Relaxed structures: Pnma PtGe(011) on Cmc21 Si2N2O(100)

2 cells of PtGe(011) on 3 of Si2N2O(100), with [100] along [010]; the film is strained by +1.9% and −4.7% in the plane and +2.9% along its normal. The learned potential PET-MAD placed the film on the substrate, for up to three pairs of terminations. DFT then relaxed up to 6 Å on each side of the interface, with the rest of the substrate held and the rest of the film rigid, and the same atoms of each slab alone.

The interface (32 Ge, 60 N, 30 O, 32 Pt and 60 Si atoms), relaxed in r2SCAN+rVV10:
214
Lattice="0 5.4893 0 -14.5465 0 0 0 0 50.4" pbc="T T F"
O -14.207 1.614 7.589
O -9.358 1.614 7.589
O -4.509 1.614 7.589
Si -14.489 1.877 9.058
Si -9.64 1.877 9.058
Si -4.791 1.877 9.058
N -11.33 2.065 9.63
N -6.482 2.065 9.63
N -1.633 2.065 9.63
Si -12.147 3.494 9.617
Si -7.298 3.494 9.617
Si -2.449 3.494 9.617
N -13.787 3.452 9.655
N -8.938 3.452 9.655
N -4.09 3.452 9.655
N -11.344 4.841 10.148
N -6.495 4.841 10.148
N -1.646 4.841 10.148
N -13.801 0.736 10.246
N -8.952 0.736 10.246
N -4.103 0.736 10.246
Si -12.135 0.851 10.549
Si -7.286 0.851 10.549
Si -2.437 0.851 10.549
Si -14.516 4.72 10.557
Si -9.667 4.72 10.557
Si -4.818 4.72 10.557
O -11.84 1.145 12.121
O -6.991 1.145 12.121
O -2.143 1.145 12.121
O -14.323 4.321 12.122
O -9.474 4.321 12.122
O -4.625 4.321 12.122
Si -12.123 0.83 13.691
Si -7.274 0.83 13.691
Si -2.425 0.83 13.691
Si -9.699 4.659 13.691
Si -4.85 4.659 13.691
Si -0.001 4.659 13.691
N -13.797 0.682 14.053
N -8.948 0.682 14.053
N -4.1 0.682 14.053
N -11.373 4.807 14.053
N -6.524 4.807 14.053
N -1.675 4.807 14.053
N -11.373 2.062 14.63
N -6.524 2.062 14.63
N -1.675 2.062 14.63
N -13.797 3.427 14.63
N -8.948 3.427 14.63
N -4.1 3.427 14.63
Si -9.699 1.915 14.992
Si -4.85 1.915 14.992
Si -0.001 1.915 14.992
Si -12.123 3.575 14.992
Si -7.274 3.575 14.992
Si -2.425 3.575 14.992
O -14.292 1.574 16.56
O -9.443 1.574 16.56
O -4.594 1.574 16.56
O -11.867 3.915 16.56
O -7.019 3.915 16.56
O -2.17 3.915 16.56
Si -9.699 1.915 18.128
Si -4.85 1.915 18.128
Si -0.001 1.915 18.128
Si -12.123 3.575 18.128
Si -7.274 3.575 18.128
Si -2.425 3.575 18.128
N -11.373 2.062 18.49
N -6.524 2.062 18.49
N -1.675 2.062 18.49
N -13.797 3.427 18.49
N -8.948 3.427 18.49
N -4.1 3.427 18.49
N -13.797 0.682 19.067
N -8.948 0.682 19.067
N -4.1 0.682 19.067
N -11.373 4.807 19.067
N -6.524 4.807 19.067
N -1.675 4.807 19.067
Si -12.123 0.83 19.429
Si -7.274 0.83 19.429
Si -2.425 0.83 19.429
Si -9.699 4.659 19.429
Si -4.85 4.659 19.429
Si -0.001 4.659 19.429
O -11.867 1.171 20.997
O -7.019 1.171 20.997
O -2.17 1.171 20.997
O -14.292 4.319 20.997
O -9.443 4.319 20.997
O -4.594 4.319 20.997
Si -12.123 0.83 22.565
Si -7.274 0.83 22.565
Si -2.425 0.83 22.565
Si -9.699 4.659 22.565
Si -4.85 4.659 22.565
Si -0.001 4.659 22.565
N -13.797 0.682 22.927
N -8.948 0.682 22.927
N -4.1 0.682 22.927
N -11.373 4.807 22.927
N -6.524 4.807 22.927
N -1.675 4.807 22.927
N -11.373 2.062 23.504
N -6.524 2.062 23.504
N -1.675 2.062 23.504
N -13.797 3.427 23.504
N -8.948 3.427 23.504
N -4.1 3.427 23.504
Si -9.699 1.915 23.866
Si -4.85 1.915 23.866
Si -0.001 1.915 23.866
Si -12.123 3.575 23.866
Si -7.274 3.575 23.866
Si -2.425 3.575 23.866
O -9.361 1.548 25.402
O -4.503 1.558 25.402
O -11.936 3.948 25.443
O -7.07 3.939 25.417
O -14.287 1.613 25.455
O -2.188 3.869 25.466
Si -9.691 1.811 26.967
Si -4.845 1.803 26.965
Si -14.523 1.875 27.046
Si -12.101 3.507 27.004
Si -7.296 3.472 26.951
Si -2.419 3.505 27.042
N -11.387 1.949 27.164
N -6.537 1.947 27.168
N -1.654 1.99 27.412
N -8.942 3.298 27.418
N -4.081 3.285 27.446
N -13.771 3.375 27.502
N -4.137 0.505 27.842
N -8.955 0.544 27.872
N -6.535 4.689 27.86
N -13.723 0.637 27.955
N -11.328 4.675 28
N -1.659 4.748 28.003
Si -7.27 0.73 28.127
Si -12.012 0.755 28.227
Si -2.498 0.76 28.285
Si -4.899 4.511 28.38
Si -14.522 4.657 28.403
Si -9.632 4.52 28.458
O -6.906 1.145 29.646
O -11.463 1.285 29.657
O -2.586 1.165 29.86
Pt -4.989 3.925 30.658
Pt -9.136 4.197 30.789
Ge -14.372 5.089 30.916
Ge -6.957 5.355 30.924
Ge -10.741 0.476 31.087
Ge -3.519 0.256 31.163
Pt -12.229 4.165 31.95
Pt -8.637 1.539 32.05
Pt -1.229 1.451 32.068
Pt -12.832 1.379 32.221
Pt -1.834 4.253 32.22
Pt -5.444 1.492 32.305
Ge -7.067 3.272 32.831
Ge -10.627 2.634 32.952
Ge -3.388 2.565 32.965
Ge -14.291 3.161 33.023
Ge -5.26 5.218 34.032
Ge -12.499 5.306 34.147
Ge -8.826 0.387 34.167
Ge -1.595 0.439 34.216
Pt -10.432 4.195 35.028
Pt -3.175 4.182 35.022
Pt -6.716 1.442 35.128
Pt -14.007 1.493 35.173
Pt -7.345 4.17 35.271
Pt -0.063 4.221 35.32
Pt -3.7 1.449 35.371
Pt -10.941 1.459 35.351
Ge -8.883 2.521 36.302
Ge -1.61 2.521 36.302
Ge -12.504 3.15 36.319
Ge -5.23 3.15 36.319
Ge -10.585 5.264 37.336
Ge -3.312 5.264 37.336
Ge -14.205 0.406 37.357
Ge -6.932 0.406 37.357
Pt -12.146 1.494 38.348
Pt -4.873 1.494 38.348
Pt -8.521 4.176 38.332
Pt -1.247 4.176 38.332
Pt -8.95 1.413 38.569
Pt -1.677 1.413 38.569
Pt -12.585 4.254 38.583
Pt -5.312 4.254 38.583
Ge -14.196 2.606 39.574
Ge -6.922 2.606 39.574
Ge -10.548 3.067 39.577
Ge -3.275 3.067 39.577
Ge -12.332 0.419 40.699
Ge -5.059 0.419 40.699
Ge -8.698 5.261 40.69
Ge -1.425 5.261 40.69
Pt -10.232 1.51 41.627
Pt -2.959 1.51 41.627
Pt -13.871 4.169 41.62
Pt -6.598 4.169 41.62
Pt -14.427 1.454 41.747
Pt -7.154 1.454 41.747
Pt -10.79 4.222 41.749
Pt -3.517 4.222 41.749
Ge -12.315 2.43 42.752
Ge -5.042 2.43 42.752
Ge -8.675 3.251 42.753
Ge -1.402 3.251 42.753

The strained slab of Pnma PtGe(011) alone (32 Ge and 32 Pt atoms), relaxed in r2SCAN+rVV10:
64
Lattice="0 5.4893 0 -14.5465 0 0 0 0 25.6" pbc="T T F"
Ge -10.565 0.427 6.876
Ge -3.291 0.427 6.876
Ge -14.204 5.159 6.873
Ge -6.931 5.159 6.873
Pt -8.429 1.414 7.943
Pt -1.156 1.414 7.943
Pt -12.068 4.175 7.939
Pt -4.794 4.175 7.939
Pt -12.707 1.382 8.088
Pt -5.433 1.382 8.088
Pt -9.067 4.207 8.091
Pt -1.793 4.207 8.091
Ge -10.568 2.428 8.909
Ge -3.294 2.428 8.908
Ge -14.203 3.16 8.916
Ge -6.93 3.16 8.916
Ge -8.707 0.321 10.107
Ge -1.433 0.321 10.107
Ge -12.352 5.271 10.101
Ge -5.079 5.271 10.101
Pt -13.906 1.433 11.072
Pt -6.633 1.433 11.072
Pt -10.273 4.159 11.053
Pt -3 4.159 11.053
Pt -10.829 1.435 11.305
Pt -3.555 1.435 11.305
Pt -14.456 4.156 11.313
Pt -7.183 4.156 11.313
Ge -8.741 2.482 12.272
Ge -1.467 2.482 12.272
Ge -12.361 3.111 12.289
Ge -5.088 3.111 12.289
Ge -14.062 0.367 13.327
Ge -6.789 0.367 13.327
Ge -10.443 5.225 13.306
Ge -3.17 5.225 13.306
Pt -12.004 1.455 14.319
Pt -4.731 1.455 14.319
Pt -8.378 4.137 14.303
Pt -1.105 4.137 14.303
Pt -8.807 1.374 14.539
Pt -1.534 1.374 14.539
Pt -12.443 4.215 14.553
Pt -5.17 4.215 14.553
Ge -14.053 2.567 15.544
Ge -6.78 2.567 15.544
Ge -10.406 3.028 15.547
Ge -3.133 3.028 15.547
Ge -12.19 0.38 16.669
Ge -4.917 0.38 16.669
Ge -8.555 5.222 16.661
Ge -1.282 5.222 16.661
Pt -10.09 1.471 17.597
Pt -2.817 1.471 17.597
Pt -13.729 4.13 17.591
Pt -6.456 4.13 17.591
Pt -14.284 1.415 17.718
Pt -7.011 1.415 17.718
Pt -10.648 4.183 17.72
Pt -3.374 4.183 17.72
Ge -12.173 2.391 18.722
Ge -4.899 2.391 18.722
Ge -8.533 3.212 18.723
Ge -1.259 3.212 18.723
